Relaxed structures: Y3AlN

In Y3AlN, one Al atom in 7 was replaced by Co, Zn or Ge. All runs used one cell of 35 atoms, in which the atoms and the lattice relaxed.

Y3AlN (Pm-3m), relaxed in r2SCAN+rVV10:
{"group": "Pm-3m", "cell": {"a": 4.757}, "sites": [["Al", "1a", 0, 0, 0], ["N", "1b", 0.5, 0.5, 0.5], ["Y", "3c", 0, 0.5, 0.5]]}

Co substituting for Al in Y3AlN (Pm-3m), 1 in 7, spin-polarized, relaxed in r2SCAN:
{"group": "R-3", "cell": {"a": 17.849, "c": 8.261}, "sites": [["Al", "18f", 0.0478, 0.2384, 0.6657], ["Co", "3a", 0, 0, 0], ["N", "3b", 0, 0, 0.5], ["N", "18f", 0.0477, 0.2385, 0.1666], ["Y", "9e", 0, 0.5, 0], ["Y", "18f", 0.023, 0.118, 0.331], ["Y", "18f", 0.0234, 0.6183, 0.3354], ["Y", "18f", 0.0702, 0.8585, 0.0012]]}

Co substituting for Al in Y3AlN (Pm-3m), 1 in 7, spin-polarized, relaxed in PBEsol:
{"group": "R-3", "cell": {"a": 17.676, "c": 8.171}, "sites": [["Al", "18f", 0.0479, 0.2392, 0.664], ["Co", "3a", 0, 0, 0], ["N", "3b", 0, 0, 0.5], ["N", "18f", 0.0477, 0.2384, 0.1664], ["Y", "9e", 0, 0.5, 0], ["Y", "18f", 0.0221, 0.117, 0.3291], ["Y", "18f", 0.0231, 0.6177, 0.3371], ["Y", "18f", 0.0691, 0.8592, 0.0027]]}

Co substituting for Al in Y3AlN (Pm-3m), 1 in 7, spin-polarized, relaxed in r2SCAN+rVV10:
{"group": "R-3", "cell": {"a": 17.803, "c": 8.24}, "sites": [["Al", "18f", 0.0478, 0.2384, 0.6657], ["Co", "3a", 0, 0, 0], ["N", "3b", 0, 0, 0.5], ["N", "18f", 0.0477, 0.2385, 0.1666], ["Y", "9e", 0, 0.5, 0], ["Y", "18f", 0.023, 0.1179, 0.3309], ["Y", "18f", 0.0234, 0.6183, 0.3354], ["Y", "18f", 0.0701, 0.8585, 0.0013]]}

Zn substituting for Al in Y3AlN (Pm-3m), 1 in 7, relaxed in r2SCAN:
{"group": "R-3", "cell": {"a": 17.841, "c": 8.259}, "sites": [["Al", "18f", 0.0477, 0.2381, 0.6664], ["N", "3b", 0, 0, 0.5], ["N", "18f", 0.0476, 0.238, 0.1665], ["Y", "9e", 0, 0.5, 0], ["Y", "18f", 0.0237, 0.6187, 0.334], ["Y", "18f", 0.0237, 0.1189, 0.3331], ["Y", "18f", 0.0711, 0.8575, 0.0002], ["Zn", "3a", 0, 0, 0]]}

Zn substituting for Al in Y3AlN (Pm-3m), 1 in 7, relaxed in PBEsol:
{"group": "R-3", "cell": {"a": 17.677, "c": 8.184}, "sites": [["Al", "18f", 0.0477, 0.2382, 0.6663], ["N", "3b", 0, 0, 0.5], ["N", "18f", 0.0476, 0.238, 0.1665], ["Y", "9e", 0, 0.5, 0], ["Y", "18f", 0.0237, 0.6187, 0.3341], ["Y", "18f", 0.0237, 0.1189, 0.333], ["Y", "18f", 0.0711, 0.8575, 0.0003], ["Zn", "3a", 0, 0, 0]]}

Zn substituting for Al in Y3AlN (Pm-3m), 1 in 7, relaxed in r2SCAN+rVV10:
{"group": "R-3", "cell": {"a": 17.795, "c": 8.238}, "sites": [["Al", "18f", 0.0477, 0.2381, 0.6664], ["N", "3b", 0, 0, 0.5], ["N", "18f", 0.0476, 0.238, 0.1665], ["Y", "9e", 0, 0.5, 0], ["Y", "18f", 0.0237, 0.6187, 0.334], ["Y", "18f", 0.0237, 0.1189, 0.333], ["Y", "18f", 0.0711, 0.8576, 0.0002], ["Zn", "3a", 0, 0, 0]]}

Ge substituting for Al in Y3AlN (Pm-3m), 1 in 7, relaxed in r2SCAN:
{"group": "R-3", "cell": {"a": 17.804, "c": 8.243}, "sites": [["Al", "18f", 0.0476, 0.238, 0.6667], ["Ge", "3a", 0, 0, 0], ["N", "3b", 0, 0, 0.5], ["N", "18f", 0.0475, 0.2376, 0.1664], ["Y", "9e", 0, 0.5, 0], ["Y", "18f", 0.0238, 0.6189, 0.3336], ["Y", "18f", 0.0238, 0.1189, 0.3332], ["Y", "18f", 0.0713, 0.8574, 0]]}

Ge substituting for Al in Y3AlN (Pm-3m), 1 in 7, relaxed in PBEsol:
{"group": "R-3", "cell": {"a": 17.641, "c": 8.168}, "sites": [["Al", "18f", 0.0476, 0.238, 0.6666], ["Ge", "3a", 0, 0, 0], ["N", "3b", 0, 0, 0.5], ["N", "18f", 0.0475, 0.2377, 0.1665], ["Y", "9e", 0, 0.5, 0], ["Y", "18f", 0.0237, 0.1187, 0.3327], ["Y", "18f", 0.0237, 0.6188, 0.3337], ["Y", "18f", 0.0712, 0.8576, 0.0001]]}

Ge substituting for Al in Y3AlN (Pm-3m), 1 in 7, relaxed in r2SCAN+rVV10:
{"group": "R-3", "cell": {"a": 17.759, "c": 8.222}, "sites": [["Al", "18f", 0.0476, 0.238, 0.6667], ["Ge", "3a", 0, 0, 0], ["N", "3b", 0, 0, 0.5], ["N", "18f", 0.0475, 0.2376, 0.1664], ["Y", "9e", 0, 0.5, 0], ["Y", "18f", 0.0238, 0.6189, 0.3336], ["Y", "18f", 0.0238, 0.1188, 0.3331], ["Y", "18f", 0.0713, 0.8574, 0]]}

Ge substituting for Al in Y3AlN (Pm-3m), 1 in 7, relaxed in HSE06:
{"group": "R-3", "cell": {"a": 17.77, "c": 8.228}, "sites": [["Al", "18f", 0.0476, 0.238, 0.6667], ["Ge", "3a", 0, 0, 0], ["N", "3b", 0, 0, 0.5], ["N", "18f", 0.0475, 0.2376, 0.1664], ["Y", "9e", 0, 0.5, 0], ["Y", "18f", 0.0238, 0.6189, 0.3336], ["Y", "18f", 0.0238, 0.1188, 0.3331], ["Y", "18f", 0.0713, 0.8574, 0]]}
